Relaxed surfaces of V3Mn2C4 (P-3m1)

Miller indices refer to the conventional cell with roughly a = 2.9 Å, c = 11.5 Å. A slab's termination, or an adsorbate's site, needn't be the most stable one. Unless it was free, the lattice is the bulk crystal's, which may come from another functional.

A (01-13) slab (20 C, 10 Mn and 15 V atoms, net moment 25.4 μB), relaxed in r2SCAN:
45
Lattice="2.9181 0 0 -1.459 13.7577 0 0 0 23.5227" pbc="T T F"
Mn 0 6.72 7.357
C 1.459 8.003 7.365
C 1.459 10.912 7.449
C 0 0.063 7.523
C 0 2.995 7.541
V 0 9.509 7.581
V 1.459 1.466 7.74
V 0 12.361 7.681
Mn 1.459 4.176 7.83
Mn 1.459 8.006 9.427
C 0 9.322 9.534
V 1.459 10.842 9.614
C 0 12.278 9.613
C 1.459 1.446 9.679
C 1.459 4.44 9.714
V 1.459 13.739 9.695
V 0 2.905 9.757
Mn 0 5.686 9.897
Mn 0 9.442 11.489
C 1.459 10.675 11.704
V 0 12.235 11.674
C 1.459 13.669 11.736
V 1.459 1.393 11.761
C 0 2.874 11.787
V 1.459 4.308 11.849
C 0 5.868 11.819
Mn 1.459 7.101 12.034
Mn 1.459 10.857 13.625
C 1.459 1.339 13.843
V 0 2.804 13.828
C 0 12.103 13.808
V 1.459 13.638 13.766
C 1.459 4.265 13.91
V 0 5.701 13.909
C 1.459 7.221 13.988
Mn 0 8.536 14.096
Mn 0 12.367 15.693
V 1.459 1.319 15.783
V 1.459 4.182 15.841
V 1.459 7.034 15.942
C 0 2.722 16
C 1.459 13.548 15.982
C 0 5.631 16.073
C 0 8.54 16.158
Mn 1.459 9.823 16.165

A (01-14) slab (24 C, 12 Mn and 18 V atoms, net moment 30.3 μB), relaxed in r2SCAN:
54
Lattice="2.9181 0 0 0 15.2964 0 0 0 25.1304" pbc="T T F"
C 0 2.63 7.225
Mn 1.459 3.84 7.315
V 1.459 1.152 7.628
C 0 15.043 7.608
C 0 12.164 7.93
V 1.459 13.628 7.968
C 0 9.277 8.242
V 1.459 10.797 8.248
Mn 1.459 8 8.383
C 1.459 4.441 9.156
Mn 0 5.672 9.202
V 0 2.917 9.435
C 1.459 1.437 9.539
V 0 15.275 9.773
C 1.459 13.818 9.887
V 0 12.402 10.088
C 1.459 10.876 10.209
Mn 0 9.566 10.277
C 0 6.109 11.067
Mn 1.459 7.368 11.093
V 1.459 4.578 11.293
C 0 3.142 11.459
V 1.459 1.673 11.6
C 0 0.201 11.803
V 1.459 14.066 11.932
Mn 1.459 11.263 12.133
C 0 12.514 12.168
C 1.459 7.792 12.963
Mn 0 9.043 12.997
V 0 6.24 13.199
C 1.459 4.809 13.327
V 0 3.337 13.53
C 1.459 1.868 13.671
V 0 0.432 13.838
Mn 0 12.938 14.038
C 1.459 14.198 14.064
C 0 9.43 14.921
Mn 1.459 10.74 14.854
V 1.459 7.905 15.042
C 0 6.488 15.243
V 1.459 5.031 15.357
C 0 3.574 15.592
V 1.459 2.093 15.696
Mn 1.459 14.634 15.928
C 0 0.57 15.975
Mn 0 12.306 16.748
V 0 9.51 16.882
C 1.459 11.03 16.888
V 0 6.679 17.162
C 1.459 8.143 17.2
V 0 3.858 17.503
C 1.459 5.264 17.522
Mn 0 1.17 17.816
C 1.459 2.38 17.906

A (01-12) slab (20 C, 10 Mn and 15 V atoms, net moment 26.5 μB), relaxed in r2SCAN:
45
Lattice="2.9181 0 0 0 12.5437 0 0 0 26.2533" pbc="T T F"
Mn 0 7.059 7.42
C 1.459 8.308 7.575
V 0 9.749 8.076
C 1.459 11.136 8.176
C 1.459 1.43 8.736
V 0 12.521 8.654
V 0 2.783 9.176
C 1.459 4.302 9.231
Mn 1.459 7.899 9.644
Mn 0 5.449 9.671
C 0 9.212 9.962
V 1.459 10.69 10.299
C 0 12.112 10.543
V 1.459 0.995 10.86
C 0 2.445 11.085
V 1.459 3.869 11.394
C 0 5.393 11.584
Mn 0 8.99 11.909
Mn 1.459 6.581 12.012
C 1.459 10.172 12.324
V 0 11.723 12.558
C 1.459 0.581 12.862
V 0 2.037 13.127
C 1.459 3.492 13.392
V 0 4.894 13.696
C 1.459 6.445 13.929
Mn 1.459 10.036 14.241
Mn 0 7.627 14.344
C 0 11.224 14.669
V 1.459 0.204 14.86
C 0 1.629 15.168
V 1.459 3.078 15.393
C 0 4.505 15.71
V 1.459 5.927 15.954
C 0 7.404 16.292
Mn 1.459 8.718 16.609
Mn 0 11.168 16.583
C 1.459 12.315 17.022
V 0 1.29 17.077
C 1.459 2.643 17.517
V 0 4.096 17.599
C 1.459 5.481 18.077
V 0 6.868 18.178
C 1.459 8.309 18.679
Mn 0 9.558 18.833

A (0001) slab (4 C, 2 Mn and 3 V atoms, net moment 4.4 μB), relaxed in r2SCAN:
9
Lattice="2.9181 0 0 -1.459 2.5271 0 0 0 23.8075" pbc="T T F"
Mn 1.459 0.842 7.331
C 0 0 8.178
V 0 1.685 9.519
C 1.459 0.842 10.692
V 0 0 11.904
C 0 1.685 13.116
V 1.459 0.842 14.289
C 0 0 15.63
Mn 0 1.685 16.477
